Relaxed structures: In0.25Al0.75As/Al0.0625Ga0.9375As0.1875Sb0.8125 on In0.375Al0.625As(001)

Each layer is strained to the substrate's lattice, and an alloy is one quasirandom cell.

A superlattice of the two layers (Al19As29Ga22In7Sb19), relaxed in r2SCAN:
96
Lattice="8.235 0 0 0 8.235 0 0 0 35.7564" pbc="T T T"
Al 4.137 0.005 0.725
In 8.206 0.004 0.688
Al 4.135 4.113 0.709
Al 8.21 4.112 0.703
As 2.052 4.114 2.012
As 2.145 0.003 2.105
As 6.085 0.011 2.24
As 6.174 4.107 2.155
In 2.067 2.08 3.643
Al 6.161 2.072 3.62
In 2.069 6.154 3.635
Al 6.162 6.162 3.577
As 4.22 2.067 5.129
As 8.129 2.059 5.11
As 4.24 6.164 5.091
As 8.111 6.174 5.07
Al 4.161 4.133 6.461
Al 8.181 4.134 6.46
Al 4.164 8.216 6.464
Al 8.185 8.217 6.461
As 2.064 4.214 7.749
As 2.058 8.137 7.772
As 6.161 4.118 7.882
As 6.175 8.233 7.904
In 2.08 2.07 9.265
Al 6.16 2.072 9.257
Al 2.076 6.161 9.252
Al 6.162 6.162 9.256
As 8.22 6.078 10.59
As 8.119 2.154 10.685
As 4.139 6.176 10.674
As 4.24 2.057 10.768
Al 4.173 4.137 12.099
Al 8.172 4.14 12.1
Al 4.182 8.214 12.104
In 8.161 8.209 12.111
As 2.055 4.121 13.339
As 2.157 8.233 13.431
As 6.169 4.14 13.6
As 6.067 8.217 13.699
In 2.078 2.085 14.956
Al 6.156 2.082 15.028
In 2.079 6.153 14.964
Al 6.156 6.156 15.062
As 4.181 2.076 16.5
As 8.17 2.06 16.457
As 4.175 6.16 16.517
As 8.176 6.178 16.473
Al 0.06 0.005 17.834
Ga 0.052 4.116 17.841
Ga 4.078 0.004 17.871
Ga 4.062 4.114 17.885
As 2.055 0.004 19.274
As 2.047 4.115 19.284
Sb 6.187 0.003 19.418
Sb 6.185 4.117 19.385
Ga 2.054 2.057 20.689
Ga 2.055 6.179 20.684
Ga 6.176 2.082 20.963
Ga 6.176 6.155 20.96
Sb 0.073 2.081 22.412
Sb 4.041 2.083 22.407
Sb 0.074 6.155 22.408
Sb 4.041 6.153 22.404
Ga 0.023 0 23.95
Ga 4.093 0 23.948
Ga 0.115 4.119 24.042
Ga 4.003 4.119 24.041
Sb 2.057 0 25.533
Sb 6.178 0 25.522
As 2.06 4.118 25.529
Sb 6.176 4.118 25.529
Ga 2.058 2.158 26.993
Ga 2.058 6.078 26.993
Ga 6.181 2.059 27.13
Ga 6.18 6.176 27.129
Sb 4.062 2.07 28.642
Sb 4.063 6.165 28.641
Sb 0.06 2.077 28.654
Sb 0.06 6.159 28.653
Ga 3.996 0 30.229
Ga 4.017 4.118 30.233
Al 0.149 0 30.253
Ga 0.102 4.119 30.269
As 2.083 4.119 31.731
Sb 6.155 4.119 31.709
Sb 6.171 8.234 31.693
As 2.078 8.234 31.767
Ga 2.091 2.075 33.153
Ga 2.091 6.161 33.16
Ga 6.148 2.06 33.266
Ga 6.148 6.176 33.271
Sb 0.02 2.144 34.741
Sb 0.018 6.09 34.75
Sb 4.1 2.054 34.843
Sb 4.103 6.182 34.852
